Relaxed structures: Im-3m Mo(100) on Pmc21 AlInN2(010) [wurtzite (10-10)]

5 cells of Mo(100) on 3 of AlInN2(010), with [001] along [100]; the film is strained by +4.4% and +2.3% in the plane and −2.0% along its normal. The learned potential PET-MAD placed the film on the substrate, for up to three pairs of terminations. DFT then relaxed up to 6 Å on each side of the interface, with the rest of the substrate held and the rest of the film rigid, and the same atoms of each slab alone.

The strained slab of Im-3m Mo(100) alone (Mo40), relaxed in r2SCAN+rVV10:
40
Lattice="3.288 0 0 0 16.1045 0 0 0 24" pbc="T T F"
Mo 2.309 2.023 6.826
Mo 2.309 5.244 6.826
Mo 2.309 8.465 6.826
Mo 2.309 11.686 6.826
Mo 2.309 14.907 6.826
Mo 0.661 0.41 8.117
Mo 0.661 3.631 8.117
Mo 0.661 6.852 8.117
Mo 0.661 10.073 8.117
Mo 0.661 13.294 8.117
Mo 2.304 2.021 9.735
Mo 2.304 5.242 9.735
Mo 2.304 8.463 9.735
Mo 2.304 11.683 9.735
Mo 2.304 14.904 9.735
Mo 0.659 0.41 11.217
Mo 0.659 3.631 11.217
Mo 0.659 6.851 11.217
Mo 0.659 10.072 11.217
Mo 0.659 13.293 11.217
Mo 2.303 2.02 12.783
Mo 2.303 5.241 12.783
Mo 2.303 8.462 12.783
Mo 2.303 11.683 12.783
Mo 2.303 14.904 12.783
Mo 0.662 0.412 14.279
Mo 0.662 3.633 14.279
Mo 0.662 6.854 14.279
Mo 0.662 10.075 14.279
Mo 0.662 13.296 14.279
Mo 2.306 2.022 15.906
Mo 2.306 5.243 15.906
Mo 2.306 8.464 15.906
Mo 2.306 11.685 15.906
Mo 2.306 14.906 15.906
Mo 0.667 0.417 17.177
Mo 0.667 3.638 17.177
Mo 0.667 6.859 17.177
Mo 0.667 10.08 17.177
Mo 0.667 13.301 17.177
